Relaxed structures: Mo(110) on V2C(111) (ζ-Fe2N structure)

The metal film is strained to fit the substrate, and the learned potential PET-MAD placed it. DFT then relaxed the substrate's upper half and the film's two nearest planes, with the rest of the film rigid.

The substrate's slab alone (24 C and 48 V atoms), relaxed in r2SCAN+rVV10:
72
Lattice="6.7244 0 0 0.6934 13.2645 0 0 0 27.369" pbc="T T F"
V 2.548 0.775 5.5
V 6.256 7.407 5.5
V 5.268 0.414 6.039
V 2.252 7.047 6.039
C 3.93 1.931 6.113
C 2.402 5.074 6.149
C 0.915 8.563 6.113
C 6.111 11.706 6.149
V 4.353 5.203 6.28
V 1.338 11.836 6.28
V 0.477 4.966 6.545
V 4.186 11.598 6.545
C 0.525 3.021 6.844
V 2.511 3.2 6.836
C 4.234 9.653 6.844
V 6.22 9.832 6.836
C 5.784 6.359 6.992
C 2.768 12.991 6.992
V 5.3 2.971 7.198
V 2.284 9.604 7.198
V 0.631 1.109 7.429
V 4.34 7.741 7.429
V 3.469 0.838 7.928
V 0.453 7.47 7.928
V 2.506 5.711 8.219
V 6.215 12.343 8.219
V 5.359 5.434 8.692
V 2.343 12.066 8.692
V 0.711 3.531 8.929
V 4.42 10.163 8.929
C 0.234 0.142 9.151
C 5.45 3.458 9.151
C 3.943 6.774 9.151
C 2.435 10.09 9.151
V 3.465 3.301 9.323
V 7.174 9.933 9.323
V 5.577 1.538 9.69
V 2.562 8.17 9.69
C 3.603 1.375 9.874
C 2.1 4.676 9.863
C 0.588 8.007 9.874
C 5.809 11.309 9.863
V 1.615 1.29 10.08
V 5.324 7.922 10.08
V 0.682 6.026 10.328
V 4.391 12.658 10.328
V 3.525 5.752 10.801
V 7.233 12.384 10.801
V 5.581 3.99 11.092
V 2.566 10.623 11.092
V 1.695 3.717 11.589
V 5.404 10.349 11.589
V 3.751 1.855 11.822
V 0.736 8.487 11.822
C 6.977 5.101 12.026
C 3.962 11.734 12.026
V 6.539 1.627 12.181
C 1.8 1.806 12.172
V 3.524 8.259 12.181
C 5.508 8.438 12.172
V 5.558 6.494 12.466
V 2.542 13.126 12.466
V 1.682 6.256 12.743
V 5.391 12.889 12.743
C 5.122 2.895 12.907
C 3.633 6.386 12.87
C 2.107 9.527 12.907
C 7.342 13.019 12.87
V 3.783 4.413 12.973
V 0.768 11.046 12.973
V 6.51 4.047 13.516
V 3.495 10.679 13.516

The strained film alone (52 Mo atoms), relaxed in r2SCAN+rVV10:
52
Lattice="6.7244 0 0 0.6934 13.2645 0 0 0 27.369" pbc="T T F"
Mo 2.384 0.732 15.77
Mo 6.575 1.752 15.77
Mo 4.042 2.773 15.77
Mo 1.51 3.793 15.77
Mo 5.701 4.813 15.77
Mo 3.168 5.834 15.77
Mo 0.635 6.854 15.77
Mo 4.826 7.874 15.77
Mo 2.293 8.895 15.77
Mo 6.485 9.915 15.77
Mo 3.952 10.935 15.77
Mo 1.419 11.956 15.77
Mo 5.61 12.976 15.77
Mo 0.29 0.221 17.945
Mo 4.481 1.241 17.945
Mo 1.948 2.262 17.945
Mo 6.139 3.282 17.945
Mo 3.607 4.302 17.945
Mo 1.074 5.323 17.945
Mo 5.265 6.343 17.945
Mo 2.732 7.363 17.945
Mo 6.924 8.383 17.945
Mo 4.391 9.404 17.945
Mo 1.857 10.424 17.945
Mo 6.049 11.445 17.945
Mo 3.516 12.465 17.945
Mo 2.383 0.729 20.207
Mo 6.574 1.75 20.207
Mo 4.041 2.77 20.207
Mo 1.508 3.79 20.207
Mo 5.7 4.811 20.207
Mo 3.167 5.831 20.207
Mo 0.634 6.851 20.207
Mo 4.825 7.872 20.207
Mo 2.292 8.892 20.207
Mo 6.484 9.912 20.207
Mo 3.951 10.933 20.207
Mo 1.418 11.953 20.207
Mo 5.609 12.974 20.207
Mo 0.287 0.219 22.43
Mo 4.478 1.24 22.43
Mo 1.945 2.26 22.43
Mo 6.137 3.28 22.43
Mo 3.604 4.301 22.43
Mo 1.071 5.321 22.43
Mo 5.262 6.341 22.43
Mo 2.729 7.362 22.43
Mo 6.921 8.382 22.43
Mo 4.388 9.402 22.43
Mo 1.855 10.423 22.43
Mo 6.046 11.443 22.43
Mo 3.513 12.463 22.43
